Relaxed structures from a DFT study of the ligand transfer F* + SiCl4 → Cl* + SiFCl3, which hands Cl to a top Al atom (originally bonded to 6 F; already with 2 Cl in place of as many F) on α-AlF3(01-12) at its sixfold site

They can include metastable forms and reference structures, such as a clean host or a free molecule. Learned potentials proposed many of the starting structures, and made any amorphous part.

A slab (Al48Cl6F142Si), relaxed in r2SCAN+rVV10 with the first 56 atoms held:
197
Lattice="13.872 0 0 0.5614 13.8607 0 0 0 27.5" pbc="T T F"
F 6.68 0.451 6
F 13.616 0.451 6.001
F 3.353 3.916 6
F 10.285 3.914 6.001
F 6.958 7.379 6.001
F 13.898 7.383 6
F 3.633 10.847 6
F 10.57 10.849 6
F 1.965 0.369 7.363
F 8.901 0.369 7.363
F 3.991 1.794 7.396
F 10.927 1.794 7.397
F 5.574 3.834 7.363
F 12.509 3.834 7.362
F 0.663 5.26 7.395
F 7.6 5.259 7.396
F 2.246 7.3 7.363
F 9.181 7.299 7.362
F 4.272 8.725 7.396
F 11.207 8.725 7.395
F 5.854 10.765 7.363
F 12.791 10.765 7.363
F 0.944 12.19 7.396
F 7.88 12.19 7.396
Al 0.153 0.141 7.579
Al 7.089 0.141 7.579
Al 3.762 3.606 7.579
Al 10.697 3.606 7.58
Al 0.434 7.072 7.579
Al 7.37 7.071 7.579
Al 4.042 10.536 7.579
Al 10.978 10.537 7.579
Al 3.605 0.18 7.966
Al 10.541 0.18 7.967
Al 0.277 3.646 7.966
Al 7.214 3.645 7.967
Al 3.886 7.111 7.966
Al 10.822 7.111 7.965
Al 0.559 10.576 7.966
Al 7.494 10.576 7.966
F 6.93 1.913 8.076
F 13.866 1.913 8.076
F 2.002 3.298 8.083
F 8.938 3.297 8.086
F 3.603 5.378 8.076
F 10.539 5.378 8.075
F 5.611 6.763 8.085
F 12.546 6.763 8.082
F 7.211 8.843 8.075
F 14.147 8.843 8.077
F 2.283 10.227 8.084
F 9.219 10.228 8.083
F 3.883 12.308 8.076
F 10.819 12.308 8.077
F 5.891 13.693 8.084
F 12.827 13.693 8.084
F 4.136 3.338 9.418
F 11.066 3.354 9.437
F 0.81 6.806 9.425
F 7.749 6.808 9.419
F 4.423 10.268 9.419
F 11.348 10.267 9.438
F 1.093 13.728 9.417
F 8.016 13.745 9.447
F 3.309 0.611 9.615
F 10.229 0.578 9.614
F 6.901 4.069 9.611
F 13.84 4.072 9.614
F 3.57 7.54 9.614
F 10.519 7.535 9.621
F 7.19 11.004 9.615
F 14.117 10.999 9.616
F 5.472 0.614 10.926
F 12.391 0.582 10.897
F 0.676 2.011 10.861
F 7.6 2.011 10.908
F 2.127 4.064 10.868
F 9.065 4.074 10.906
F 4.272 5.487 10.874
F 11.219 5.482 10.884
F 5.736 7.539 10.876
F 12.675 7.528 10.894
F 0.953 8.945 10.887
F 7.887 8.951 10.872
F 2.414 10.997 10.87
F 9.353 10.99 10.918
F 4.565 12.413 10.871
F 11.501 12.392 10.89
Al 0.281 0.275 11.127
Al 3.874 3.745 11.131
Al 0.553 7.202 11.143
Al 7.49 7.212 11.134
Al 4.164 10.674 11.133
Al 7.218 0.275 11.192
Al 10.817 3.745 11.182
Al 11.104 10.662 11.166
Al 3.754 0.283 11.345
Al 10.675 0.261 11.345
Al 7.344 3.751 11.335
Al 4.024 7.214 11.348
Al 0.703 10.674 11.348
Al 7.628 10.677 11.347
Al 0.415 3.738 11.35
Al 10.962 7.197 11.366
F 3.486 2.044 11.617
F 10.403 2.023 11.565
F 5.584 3.427 11.592
F 12.544 3.4 11.603
F 7.087 5.519 11.596
F 14.041 5.503 11.618
F 2.272 6.886 11.613
F 9.205 6.889 11.613
F 3.769 8.978 11.613
F 10.719 8.966 11.643
F 5.875 10.346 11.604
F 12.826 10.344 11.621
F 7.372 12.432 11.622
F 14.329 12.438 11.617
F 2.561 13.809 11.596
F 9.497 13.788 11.613
F 13.854 0.755 12.854
F 3.565 4.22 12.865
F 10.58 4.24 12.914
F 7.192 7.689 12.867
F 14.125 7.667 12.881
F 3.862 11.142 12.873
F 10.821 11.13 12.934
F 6.999 0.681 12.969
F 7.687 3.474 13.034
F 0.824 3.456 13.066
F 4.411 6.944 13.069
F 11.343 6.918 13.092
F 1.118 10.416 13.067
F 7.987 10.405 13.068
F 11.582 13.743 13.083
F 4.734 13.855 13.051
F 11.254 2.124 13.879
F 2.164 0.654 14.279
F 7.865 5.614 14.333
F 12.957 11.032 14.347
F 4.3 2.158 14.393
F 5.716 4.154 14.404
F 0.97 5.596 14.39
F 2.405 7.571 14.442
F 4.549 9.081 14.406
F 1.242 12.559 14.447
Al 0.446 0.44 14.485
Al 3.99 3.895 14.506
F 12.709 4.039 14.459
Al 0.664 7.33 14.526
Al 7.597 7.338 14.512
F 9.345 7.532 14.481
F 11.546 9.004 14.464
Al 4.262 10.816 14.522
F 6.006 11.048 14.467
F 8.202 12.529 14.454
F 9.13 0.717 14.559
Al 10.962 3.761 14.613
Al 11.23 10.713 14.572
Al 7.346 0.409 14.688
Al 10.93 0.628 14.791
Al 7.482 3.886 14.848
Al 3.889 0.409 14.857
F 9.241 3.525 14.923
Al 0.585 3.862 14.924
Al 11.115 7.238 14.947
Al 4.174 7.331 14.913
Al 0.835 10.788 14.897
Al 7.781 10.773 14.901
F 12.661 0.171 15.012
F 9.559 10.37 15.011
F 5.655 0.08 15.112
F 7.115 2.114 15.079
F 2.385 3.547 15.096
F 3.845 5.536 15.133
F 5.968 7.008 15.087
F 12.928 6.965 15.113
F 0.52 8.986 15.112
F 7.44 8.977 15.112
F 2.637 10.488 15.109
F 4.115 12.469 15.108
F 0.342 2.049 15.16
F 10.82 5.45 15.176
Cl 11.112 12.485 15.968
F 3.485 0.828 16.421
F 7.26 4.329 16.442
Cl 11.082 2.136 16.528
F 0.348 4.302 16.51
F 10.854 7.685 16.528
F 3.909 7.76 16.498
F 7.547 11.134 16.511
F 0.505 11.191 16.476
Cl 7.891 0.16 17.187
Cl 5.593 2.302 18.24
Cl 5.596 12.864 18.451
Si 6.363 0.489 18.587
Cl 7.318 0.441 20.355

A slab (Al48Cl6F142Si), relaxed in r2SCAN+rVV10 with the first 56 atoms held:
197
Lattice="13.872 0 0 0.5614 13.8607 0 0 0 27.5" pbc="T T F"
F 6.68 0.451 6
F 13.616 0.451 6.001
F 3.353 3.916 6
F 10.285 3.914 6.001
F 6.958 7.379 6.001
F 13.898 7.383 6
F 3.633 10.847 6
F 10.57 10.849 6
F 1.965 0.369 7.363
F 8.901 0.369 7.363
F 3.991 1.794 7.396
F 10.927 1.794 7.397
F 5.574 3.834 7.363
F 12.509 3.834 7.362
F 0.663 5.26 7.395
F 7.6 5.259 7.396
F 2.246 7.3 7.363
F 9.181 7.299 7.362
F 4.272 8.725 7.396
F 11.207 8.725 7.395
F 5.854 10.765 7.363
F 12.791 10.765 7.363
F 0.944 12.19 7.396
F 7.88 12.19 7.396
Al 0.153 0.141 7.579
Al 7.089 0.141 7.579
Al 3.762 3.606 7.579
Al 10.697 3.606 7.58
Al 0.434 7.072 7.579
Al 7.37 7.071 7.579
Al 4.042 10.536 7.579
Al 10.978 10.537 7.579
Al 3.605 0.18 7.966
Al 10.541 0.18 7.967
Al 0.277 3.646 7.966
Al 7.214 3.645 7.967
Al 3.886 7.111 7.966
Al 10.822 7.111 7.965
Al 0.559 10.576 7.966
Al 7.494 10.576 7.966
F 6.93 1.913 8.076
F 13.866 1.913 8.076
F 2.002 3.298 8.083
F 8.938 3.297 8.086
F 3.603 5.378 8.076
F 10.539 5.378 8.075
F 5.611 6.763 8.085
F 12.546 6.763 8.082
F 7.211 8.843 8.075
F 14.147 8.843 8.077
F 2.283 10.227 8.084
F 9.219 10.228 8.083
F 3.883 12.308 8.076
F 10.819 12.308 8.077
F 5.891 13.693 8.084
F 12.827 13.693 8.084
F 4.136 3.338 9.418
F 11.066 3.354 9.437
F 0.81 6.806 9.425
F 7.75 6.808 9.42
F 4.423 10.268 9.419
F 11.348 10.267 9.438
F 1.092 13.727 9.417
F 8.016 13.745 9.446
F 3.31 0.61 9.615
F 10.229 0.578 9.613
F 6.901 4.072 9.61
F 13.84 4.071 9.614
F 3.571 7.538 9.614
F 10.519 7.534 9.621
F 7.191 11.006 9.615
F 14.118 10.998 9.617
F 5.472 0.614 10.927
F 12.39 0.582 10.899
F 0.675 2.01 10.861
F 7.6 2.012 10.903
F 2.127 4.063 10.869
F 9.065 4.075 10.906
F 4.272 5.486 10.876
F 11.219 5.482 10.885
F 5.736 7.538 10.876
F 12.675 7.528 10.894
F 0.953 8.944 10.888
F 7.888 8.953 10.874
F 2.415 10.996 10.871
F 9.353 10.992 10.919
F 4.565 12.412 10.873
F 11.501 12.393 10.891
Al 0.28 0.275 11.127
Al 3.874 3.743 11.132
Al 0.554 7.201 11.143
Al 7.49 7.213 11.134
Al 4.164 10.673 11.133
Al 7.218 0.277 11.19
Al 10.818 3.745 11.182
Al 11.104 10.662 11.167
Al 3.754 0.282 11.346
Al 10.674 0.262 11.344
Al 7.344 3.751 11.332
Al 4.025 7.213 11.348
Al 0.703 10.674 11.348
Al 7.629 10.68 11.348
Al 0.416 3.737 11.35
Al 10.962 7.198 11.366
F 3.486 2.043 11.617
F 10.401 2.024 11.563
F 5.586 3.426 11.591
F 12.545 3.399 11.602
F 7.088 5.519 11.597
F 14.041 5.502 11.618
F 2.272 6.885 11.614
F 9.205 6.89 11.614
F 3.771 8.976 11.613
F 10.718 8.967 11.643
F 5.876 10.346 11.603
F 12.825 10.343 11.62
F 7.372 12.436 11.624
F 14.329 12.438 11.617
F 2.56 13.807 11.595
F 9.496 13.789 11.611
F 13.854 0.754 12.855
F 3.568 4.214 12.866
F 10.581 4.24 12.913
F 7.191 7.694 12.867
F 14.124 7.665 12.881
F 3.863 11.135 12.873
F 10.82 11.128 12.935
F 7.004 0.693 12.967
F 7.688 3.467 13.033
F 0.826 3.454 13.065
F 4.414 6.943 13.07
F 11.342 6.921 13.093
F 1.116 10.415 13.067
F 7.989 10.415 13.07
F 11.574 13.741 13.084
F 4.731 13.856 13.051
F 11.252 2.121 13.874
F 2.164 0.654 14.277
F 7.866 5.617 14.314
F 12.955 11.034 14.348
F 4.298 2.154 14.412
F 5.719 4.148 14.405
F 0.972 5.595 14.388
F 2.406 7.571 14.437
F 4.553 9.076 14.414
F 1.243 12.556 14.448
Al 0.446 0.438 14.486
Al 3.992 3.891 14.508
F 12.712 4.04 14.453
Al 0.666 7.328 14.525
Al 7.596 7.34 14.511
F 9.345 7.532 14.487
F 11.544 9.005 14.474
Al 4.262 10.81 14.524
F 6.007 11.046 14.463
F 8.206 12.542 14.475
F 9.128 0.727 14.569
Al 10.967 3.759 14.611
Al 11.229 10.716 14.575
Al 7.345 0.422 14.686
Al 10.928 0.626 14.79
Al 7.487 3.894 14.838
Al 3.887 0.399 14.864
F 9.244 3.526 14.922
Al 0.587 3.861 14.923
Al 4.173 7.326 14.914
Al 0.834 10.786 14.897
Al 7.779 10.776 14.905
F 12.659 0.166 15.007
Al 11.116 7.237 14.95
F 9.557 10.372 15.013
F 5.655 0.085 15.097
F 7.124 2.121 15.101
F 2.385 3.546 15.097
F 3.847 5.532 15.129
F 5.971 7.004 15.09
F 12.929 6.963 15.113
F 0.519 8.984 15.11
F 7.439 8.979 15.112
F 2.634 10.482 15.107
F 4.115 12.461 15.103
F 0.341 2.048 15.161
F 10.822 5.448 15.175
Cl 11.099 12.489 15.97
F 3.467 0.789 16.43
F 7.276 4.35 16.431
Cl 11.106 2.143 16.518
F 0.35 4.304 16.508
F 3.9 7.744 16.5
F 10.855 7.675 16.534
F 7.546 11.14 16.513
F 0.499 11.188 16.476
Cl 7.772 0.099 17.259
Cl 5.414 2.326 18.083
Si 7.139 1.507 18.678
Cl 8.592 2.855 18.945
Cl 6.867 0.414 20.344

A slab (Al48Cl6F142Si), relaxed in r2SCAN+rVV10 with the first 56 atoms held:
197
Lattice="13.872 0 0 0.5614 13.8607 0 0 0 27.5" pbc="T T F"
F 6.68 0.451 6
F 13.616 0.451 6.001
F 3.353 3.916 6
F 10.285 3.914 6.001
F 6.958 7.379 6.001
F 13.898 7.383 6
F 3.633 10.847 6
F 10.57 10.849 6
F 1.965 0.369 7.363
F 8.901 0.369 7.363
F 3.991 1.794 7.396
F 10.927 1.794 7.397
F 5.574 3.834 7.363
F 12.509 3.834 7.362
F 0.663 5.26 7.395
F 7.6 5.259 7.396
F 2.246 7.3 7.363
F 9.181 7.299 7.362
F 4.272 8.725 7.396
F 11.207 8.725 7.395
F 5.854 10.765 7.363
F 12.791 10.765 7.363
F 0.944 12.19 7.396
F 7.88 12.19 7.396
Al 0.153 0.141 7.579
Al 7.089 0.141 7.579
Al 3.762 3.606 7.579
Al 10.697 3.606 7.58
Al 0.434 7.072 7.579
Al 7.37 7.071 7.579
Al 4.042 10.536 7.579
Al 10.978 10.537 7.579
Al 3.605 0.18 7.966
Al 10.541 0.18 7.967
Al 0.277 3.646 7.966
Al 7.214 3.645 7.967
Al 3.886 7.111 7.966
Al 10.822 7.111 7.965
Al 0.559 10.576 7.966
Al 7.494 10.576 7.966
F 6.93 1.913 8.076
F 13.866 1.913 8.076
F 2.002 3.298 8.083
F 8.938 3.297 8.086
F 3.603 5.378 8.076
F 10.539 5.378 8.075
F 5.611 6.763 8.085
F 12.546 6.763 8.082
F 7.211 8.843 8.075
F 14.147 8.843 8.077
F 2.283 10.227 8.084
F 9.219 10.228 8.083
F 3.883 12.308 8.076
F 10.819 12.308 8.077
F 5.891 13.693 8.084
F 12.827 13.693 8.084
F 4.138 3.337 9.417
F 11.063 3.354 9.438
F 0.812 6.802 9.419
F 7.747 6.808 9.423
F 4.424 10.268 9.42
F 11.347 10.271 9.438
F 1.074 13.742 9.45
F 8.031 13.73 9.417
F 3.304 0.605 9.615
F 10.253 0.578 9.62
F 6.898 4.083 9.608
F 13.837 4.062 9.613
F 3.574 7.538 9.615
F 10.514 7.535 9.62
F 7.188 11.008 9.613
F 14.117 11.002 9.615
F 5.47 0.61 10.884
F 0.673 2.003 10.897
F 7.602 2.018 10.858
F 2.128 4.059 10.864
F 9.06 4.079 10.903
F 4.272 5.484 10.878
F 11.216 5.484 10.884
F 5.737 7.536 10.884
F 12.672 7.529 10.884
F 0.953 8.942 10.869
F 7.885 8.952 10.873
F 2.417 10.994 10.869
F 9.352 10.995 10.912
F 4.577 12.409 10.876
F 11.499 12.396 10.902
F 12.399 0.588 10.987
Al 7.216 0.281 11.13
Al 3.874 3.741 11.13
Al 0.552 7.202 11.133
Al 7.49 7.211 11.14
Al 4.164 10.673 11.136
Al 0.293 0.269 11.193
Al 10.813 3.747 11.182
Al 11.104 10.664 11.168
Al 3.759 0.278 11.347
Al 0.412 3.736 11.346
Al 7.344 3.752 11.331
Al 0.703 10.669 11.343
Al 7.629 10.68 11.341
Al 10.674 0.264 11.36
Al 4.023 7.212 11.351
Al 10.961 7.2 11.364
F 3.495 2.039 11.617
F 10.39 2.027 11.565
F 5.588 3.42 11.587
F 12.538 3.404 11.603
F 7.089 5.517 11.608
F 14.038 5.503 11.604
F 2.27 6.887 11.611
F 9.204 6.89 11.615
F 3.772 8.977 11.617
F 10.714 8.967 11.64
F 5.877 10.349 11.605
F 12.824 10.338 11.616
F 7.375 12.445 11.609
F 14.332 12.425 11.633
F 2.583 13.791 11.61
F 9.484 13.8 11.598
F 0.081 0.713 12.945
F 6.971 0.748 12.881
F 3.573 4.208 12.866
F 10.559 4.241 12.91
F 7.196 7.688 12.877
F 14.118 7.673 12.864
F 3.861 11.143 12.877
F 10.812 11.124 12.935
F 7.682 3.453 13.037
F 4.188 0.001 13.061
F 0.831 3.467 13.051
F 4.412 6.943 13.073
F 11.34 6.925 13.091
F 1.119 10.387 13.056
F 7.993 10.407 13.058
F 11.522 13.741 13.106
F 11.221 2.121 13.884
F 0.98 5.602 14.322
F 12.946 11.043 14.327
F 2.209 0.648 14.41
F 4.312 2.148 14.411
F 5.721 4.13 14.405
F 12.692 4.058 14.41
F 7.853 5.61 14.366
F 2.406 7.569 14.44
F 4.55 9.079 14.419
F 6.012 11.043 14.437
F 1.238 12.521 14.435
F 8.236 12.553 14.378
Al 7.349 0.419 14.532
Al 3.99 3.886 14.51
Al 0.663 7.323 14.505
Al 7.596 7.343 14.525
F 9.343 7.533 14.488
F 11.542 9.009 14.478
Al 4.263 10.813 14.526
Al 0.483 0.419 14.646
F 9.107 0.716 14.626
Al 10.956 3.766 14.607
Al 11.228 10.721 14.578
Al 10.928 0.628 14.812
Al 3.945 0.393 14.89
F 9.235 3.521 14.929
Al 0.571 3.885 14.88
Al 7.477 3.87 14.864
Al 11.118 7.238 14.949
Al 4.169 7.328 14.918
Al 0.827 10.772 14.873
Al 7.784 10.788 14.882
F 12.638 0.16 14.993
F 9.553 10.375 15.007
F 5.73 0.042 15.083
F 0.309 2.104 15.134
F 7.139 2.062 15.114
F 2.377 3.554 15.086
F 3.855 5.529 15.133
F 5.967 7.019 15.098
F 12.93 6.952 15.1
F 0.512 8.973 15.084
F 7.444 8.993 15.125
F 2.635 10.49 15.111
F 4.148 12.461 15.135
F 10.81 5.451 15.174
Cl 11.078 12.49 15.99
F 0.316 4.398 16.445
F 3.713 0.809 16.491
Cl 11.1 2.151 16.534
F 7.235 4.276 16.461
F 3.896 7.747 16.504
F 10.86 7.675 16.533
F 0.451 11.103 16.461
F 7.557 11.251 16.464
Cl 1.372 13.719 17.162
Cl 2.137 2.8 18.259
Si 1.667 0.922 18.75
Cl 3.784 13.703 19.411
Cl 0.205 0.935 20.141

A slab (Al48Cl3F141), relaxed in r2SCAN+rVV10 with the first 56 atoms held:
192
Lattice="13.872 0 0 0.5614 13.8607 0 0 0 27.5" pbc="T T F"
F 6.68 0.451 6
F 13.616 0.451 6.001
F 3.353 3.916 6
F 10.285 3.914 6.001
F 6.958 7.379 6.001
F 13.898 7.383 6
F 3.633 10.847 6
F 10.57 10.849 6
F 1.965 0.369 7.363
F 8.901 0.369 7.363
F 3.991 1.794 7.396
F 10.927 1.794 7.397
F 5.574 3.834 7.363
F 12.509 3.834 7.362
F 0.663 5.26 7.395
F 7.6 5.259 7.396
F 2.246 7.3 7.363
F 9.181 7.299 7.362
F 4.272 8.725 7.396
F 11.207 8.725 7.395
F 5.854 10.765 7.363
F 12.791 10.765 7.363
F 0.944 12.19 7.396
F 7.88 12.19 7.396
Al 0.153 0.141 7.579
Al 7.089 0.141 7.579
Al 3.762 3.606 7.579
Al 10.697 3.606 7.58
Al 0.434 7.072 7.579
Al 7.37 7.071 7.579
Al 4.042 10.536 7.579
Al 10.978 10.537 7.579
Al 3.605 0.18 7.966
Al 10.541 0.18 7.967
Al 0.277 3.646 7.966
Al 7.214 3.645 7.967
Al 3.886 7.111 7.966
Al 10.822 7.111 7.965
Al 0.559 10.576 7.966
Al 7.494 10.576 7.966
F 6.93 1.913 8.076
F 13.866 1.913 8.076
F 2.002 3.298 8.083
F 8.938 3.297 8.086
F 3.603 5.378 8.076
F 10.539 5.378 8.075
F 5.611 6.763 8.085
F 12.546 6.763 8.082
F 7.211 8.843 8.075
F 14.147 8.843 8.077
F 2.283 10.227 8.084
F 9.219 10.228 8.083
F 3.883 12.308 8.076
F 10.819 12.308 8.077
F 5.891 13.693 8.084
F 12.827 13.693 8.084
F 4.139 3.345 9.424
F 11.073 3.355 9.438
F 0.81 6.806 9.425
F 7.745 6.807 9.422
F 4.418 10.272 9.422
F 11.344 10.26 9.437
F 1.094 13.733 9.416
F 7.996 13.759 9.48
F 3.328 0.62 9.618
F 10.234 0.58 9.612
F 6.855 4.098 9.58
F 13.846 4.075 9.616
F 3.575 7.539 9.615
F 10.512 7.523 9.622
F 7.195 10.987 9.622
F 14.114 10.999 9.615
F 12.394 0.592 10.889
F 0.675 2.021 10.861
F 7.603 2.017 10.906
F 2.135 4.082 10.892
F 9.062 4.075 10.852
F 4.278 5.493 10.881
F 11.213 5.472 10.907
F 5.737 7.539 10.898
F 12.669 7.522 10.885
F 0.949 8.945 10.885
F 7.875 8.934 10.915
F 2.409 11.001 10.869
F 9.348 10.977 10.919
F 4.564 12.42 10.872
F 11.506 12.384 10.878
F 5.478 0.625 10.986
Al 0.279 0.281 11.128
Al 3.878 3.751 11.138
Al 0.548 7.206 11.142
Al 7.489 7.204 11.138
Al 4.159 10.685 11.139
Al 7.341 3.749 11.237
Al 10.816 3.734 11.187
Al 11.099 10.659 11.168
Al 7.223 0.273 11.272
Al 10.682 0.252 11.342
Al 0.697 10.678 11.348
Al 3.753 0.29 11.356
Al 0.416 3.744 11.353
Al 4.017 7.224 11.352
Al 10.961 7.195 11.365
Al 7.624 10.677 11.365
F 10.395 2.02 11.558
F 3.484 2.061 11.62
F 5.602 3.431 11.594
F 12.541 3.407 11.615
F 7.088 5.5 11.572
F 14.036 5.508 11.618
F 2.266 6.889 11.615
F 9.203 6.873 11.612
F 3.762 8.983 11.613
F 10.715 8.957 11.642
F 5.866 10.345 11.603
F 12.821 10.338 11.616
F 7.369 12.423 11.649
F 14.323 12.443 11.614
F 2.556 13.819 11.587
F 9.514 13.773 11.609
F 13.866 0.765 12.857
F 7.727 3.549 12.949
F 3.641 4.243 12.888
F 10.515 4.202 12.932
F 7.187 7.547 12.914
F 14.102 7.671 12.88
F 10.812 11.118 12.932
F 3.849 11.151 12.876
F 7.073 0.695 13.036
F 4.111 0.003 13.06
F 0.848 3.472 13.063
F 11.34 6.907 13.091
F 4.401 6.959 13.076
F 1.109 10.411 13.063
F 7.982 10.358 13.07
F 11.63 13.731 13.062
F 11.279 2.12 13.859
F 12.943 11.006 14.34
F 2.161 0.664 14.366
F 9.175 0.787 14.449
F 4.316 2.198 14.36
F 12.711 4.075 14.39
F 0.966 5.616 14.394
F 9.305 7.436 14.435
F 2.381 7.596 14.412
F 4.53 9.1 14.423
F 5.997 11.052 14.422
F 8.23 12.489 14.405
F 1.221 12.565 14.417
Al 0.439 0.449 14.495
Al 3.967 3.9 14.546
Al 0.64 7.345 14.528
F 11.508 8.991 14.476
Al 4.257 10.847 14.533
Al 10.988 3.731 14.638
Al 7.504 3.801 14.63
Al 7.565 7.348 14.582
Al 11.21 10.717 14.58
F 5.755 4.188 14.672
Al 10.919 0.618 14.771
F 7.786 5.554 14.813
Al 3.922 0.419 14.886
Al 7.418 0.354 14.904
Al 0.565 3.877 14.913
Al 11.097 7.224 14.937
Al 4.125 7.368 14.909
Al 0.823 10.801 14.891
Al 7.774 10.804 14.905
F 5.652 0.077 15.007
F 12.658 0.188 15.032
F 9.188 3.564 14.999
F 9.547 10.353 15.028
F 0.315 2.076 15.138
F 7.086 2.205 15.076
F 2.366 3.559 15.115
F 3.822 5.554 15.125
F 5.92 7.036 15.112
F 12.906 6.972 15.126
F 0.506 8.993 15.123
F 7.442 8.975 15.125
F 2.623 10.506 15.099
F 4.11 12.484 15.145
F 10.815 5.426 15.168
Cl 11.091 12.498 15.941
F 3.592 0.918 16.439
Cl 11.122 2.241 16.487
F 0.293 4.322 16.491
F 10.759 7.639 16.511
F 3.847 7.753 16.502
F 7.467 11.092 16.506
F 0.495 11.22 16.465
Cl 7.822 0.265 17.01
